Relaxed surfaces of WNi6Al (P4/mmm)

Miller indices refer to the conventional cell with roughly a = 3.5 Å, c = 7.2 Å. A slab's termination, or an adsorbate's site, needn't be the most stable one. Unless it was free, the lattice is the bulk crystal's, which may come from another functional.

A (001) slab (2 Al, 12 Ni and 2 W atoms), relaxed in r2SCAN with the first 8 atoms held:
16
Lattice="3.5615 0 0 0 3.5615 0 0 0 27.2497" pbc="T T F"
Ni 1.781 0 10.903
Ni 0 1.781 10.903
Ni 0 0 12.718
Al 1.781 1.781 12.718
Ni 1.781 0 14.532
Ni 0 1.781 14.532
W 0 0 16.299
Ni 1.781 1.781 16.299
Ni 1.781 0 7.432
Ni 0 1.781 7.432
Ni 1.781 1.781 9.099
W 0 0 9.153
Ni 1.781 0 18.075
Ni 0 1.781 18.075
Al 1.781 1.781 19.82
Ni 0 0 19.86

A (112) slab (5 Al, 30 Ni and 5 W atoms), relaxed in r2SCAN:
40
Lattice="5.0368 0 0 0 8.7559 0 0 0 23.0077" pbc="T T F"
Ni 0 2.938 7.422
Al 2.518 2.917 7.425
Ni 1.243 5.172 7.38
Ni 3.794 5.172 7.38
Ni 0 7.332 7.352
Ni 1.221 0.738 7.454
Ni 3.816 0.738 7.454
W 2.518 7.387 7.484
Ni 2.518 1.444 9.448
Ni 2.518 5.825 9.399
W 0 5.866 9.377
Al 0 1.482 9.501
Ni 1.256 3.677 9.461
Ni 3.78 3.677 9.461
Ni 1.256 8.006 9.456
Ni 3.781 8.006 9.456
Ni 0 0.032 11.504
Al 2.518 0.032 11.504
Ni 1.258 2.255 11.525
Ni 3.779 2.255 11.525
Ni 0 4.41 11.504
W 2.518 4.41 11.504
Ni 1.258 6.564 11.483
Ni 3.779 6.564 11.483
Ni 1.256 5.143 13.546
Ni 3.78 5.143 13.546
Al 0 7.338 13.506
Ni 1.256 0.814 13.552
Ni 3.781 0.814 13.552
W 0 2.953 13.631
Ni 2.518 2.995 13.609
Ni 2.518 7.375 13.56
W 2.518 1.433 15.524
Ni 1.243 3.648 15.628
Ni 3.794 3.648 15.628
Ni 0 5.882 15.586
Al 2.518 5.903 15.583
Ni 1.221 8.082 15.554
Ni 3.816 8.082 15.554
Ni 0 1.487 15.655

A (113) slab (12 Al, 72 Ni and 12 W atoms), relaxed in r2SCAN:
96
Lattice="5.0368 0 0 0 20.8208 0 0 0 25.1356" pbc="T T F"
Ni 0 2.671 7.509
Al 2.518 2.664 7.533
Ni 1.236 4.774 7.832
Ni 3.8 4.774 7.832
Ni 1.259 15.226 7.833
Ni 3.778 15.226 7.833
Ni 2.518 17.286 8.22
Ni 0 6.86 8.254
W 2.518 6.868 8.378
W 0 17.286 8.385
Ni 1.294 19.35 8.737
Ni 3.743 19.35 8.737
Ni 1.219 8.924 8.769
Ni 3.818 8.924 8.769
Ni 2.518 0.65 8.955
Al 0 0.67 9.018
Al 2.518 11.052 9.137
Ni 0 11.039 9.158
Ni 1.247 13.206 9.512
Ni 3.789 13.206 9.512
Ni 1.251 2.815 9.603
Ni 3.786 2.815 9.603
W 0 4.985 9.932
Ni 0 15.29 9.913
W 2.518 15.356 9.878
Ni 2.518 4.933 9.962
Ni 1.257 7.051 10.44
Ni 3.779 7.051 10.44
Ni 1.266 17.446 10.418
Ni 3.771 17.446 10.418
Ni 0 19.608 10.796
Al 0 9.222 10.923
Ni 2.518 9.198 10.855
Al 2.518 19.629 10.871
Ni 1.264 0.967 11.233
Ni 3.773 0.967 11.233
Ni 1.261 11.379 11.299
Ni 3.776 11.379 11.299
Ni 0 3.113 11.719
W 0 13.509 11.68
Ni 2.518 13.496 11.66
W 2.518 3.11 11.759
Ni 1.257 5.223 12.137
Ni 3.78 5.223 12.137
Ni 1.261 15.619 12.09
Ni 3.776 15.619 12.09
Al 0 17.801 12.548
Ni 0 7.395 12.58
Al 2.518 7.392 12.587
Ni 2.518 17.798 12.556
Ni 1.258 9.574 13.046
Ni 3.779 9.574 13.046
Ni 1.262 19.97 12.998
Ni 3.775 19.97 12.998
W 0 1.262 13.376
Ni 2.518 1.259 13.416
Ni 0 11.696 13.475
W 2.518 11.683 13.456
Ni 1.258 13.814 13.836
Ni 3.779 13.814 13.836
Ni 1.254 3.405 13.903
Ni 3.782 3.405 13.903
Al 2.518 15.971 14.212
Al 0 5.564 14.264
Ni 2.518 5.585 14.34
Ni 0 15.995 14.281
Ni 1.252 7.746 14.717
Ni 3.784 7.746 14.717
Ni 1.261 18.141 14.696
Ni 3.776 18.141 14.696
Ni 2.518 9.903 15.223
W 2.518 20.208 15.204
Ni 0 20.259 15.174
W 0 9.837 15.258
Ni 1.268 1.557 15.532
Ni 3.769 1.557 15.532
Ni 1.271 11.986 15.624
Ni 3.766 11.986 15.624
Al 0 14.141 15.998
Ni 2.518 14.153 15.977
Al 2.518 3.701 16.118
Ni 0 3.722 16.181
Ni 1.225 5.842 16.398
Ni 3.812 5.842 16.398
Ni 1.299 16.269 16.367
Ni 3.737 16.269 16.367
W 2.518 7.907 16.751
W 0 18.325 16.758
Ni 0 7.906 16.915
Ni 2.518 18.333 16.881
Ni 1.259 9.967 17.303
Ni 3.777 9.967 17.303
Ni 1.282 20.419 17.303
Ni 3.755 20.419 17.303
Al 0 1.708 17.602
Ni 2.518 1.701 17.627

A (111) slab (10 Al, 60 Ni and 10 W atoms), relaxed in r2SCAN:
80
Lattice="5.0368 0 0 0 15.184 0 0 0 26.6189" pbc="T T F"
Ni 0 3.242 7.517
Al 2.518 3.263 7.529
Ni 1.217 1.228 8.07
Ni 3.82 1.228 8.07
Ni 1.272 8.799 8.092
Ni 3.765 8.799 8.092
Ni 2.518 6.744 8.496
Ni 0 14.344 8.527
W 2.518 14.424 8.648
W 0 6.815 8.654
Ni 1.245 4.671 9.089
Ni 3.792 4.671 9.089
Ni 1.245 12.286 9.11
Ni 3.791 12.286 9.11
Ni 0 10.179 9.652
Al 0 2.542 9.841
Ni 2.518 2.487 9.817
Al 2.518 10.176 9.782
Ni 1.257 0.39 10.396
Ni 3.78 0.39 10.396
Ni 1.261 8.009 10.374
Ni 3.776 8.009 10.374
W 2.518 5.902 10.842
Ni 0 5.89 10.919
W 0 13.487 10.854
Ni 2.518 13.463 10.909
Ni 1.271 3.841 11.545
Ni 3.766 3.841 11.545
Ni 1.253 11.419 11.539
Ni 3.784 11.419 11.539
Al 0 9.313 12.118
Ni 2.518 9.308 12.132
Ni 0 1.713 12.162
Al 2.518 1.706 12.173
Ni 1.269 7.153 12.682
Ni 3.768 7.153 12.682
Ni 1.252 14.738 12.712
Ni 3.785 14.738 12.712
W 0 5.086 13.309
Ni 2.518 5.086 13.309
Ni 0 12.678 13.309
W 2.518 12.678 13.309
Ni 1.269 3.019 13.937
Ni 3.768 3.019 13.937
Ni 1.252 10.617 13.907
Ni 3.785 10.617 13.907
Al 2.518 8.466 14.446
Al 0 0.859 14.501
Ni 2.518 0.864 14.487
Ni 0 8.459 14.457
Ni 1.271 6.33 15.074
Ni 3.766 6.33 15.074
Ni 1.253 13.937 15.08
Ni 3.784 13.937 15.08
Ni 0 4.282 15.7
Ni 2.518 11.893 15.71
W 2.518 4.269 15.777
W 0 11.868 15.765
Ni 1.261 2.162 16.245
Ni 3.776 2.162 16.245
Ni 1.257 9.782 16.223
Ni 3.78 9.782 16.223
Al 0 7.63 16.778
Ni 2.518 7.684 16.802
Al 2.518 15.18 16.837
Ni 0 15.177 16.967
Ni 1.245 5.501 17.53
Ni 3.792 5.501 17.53
Ni 1.245 13.07 17.508
Ni 3.791 13.07 17.508
W 0 3.357 17.964
W 2.518 10.932 17.971
Ni 2.518 3.427 18.123
Ni 0 11.012 18.092
Ni 1.272 1.373 18.527
Ni 3.765 1.373 18.527
Ni 1.217 8.944 18.549
Ni 3.82 8.944 18.549
Ni 0 6.93 19.102
Al 2.518 6.909 19.09
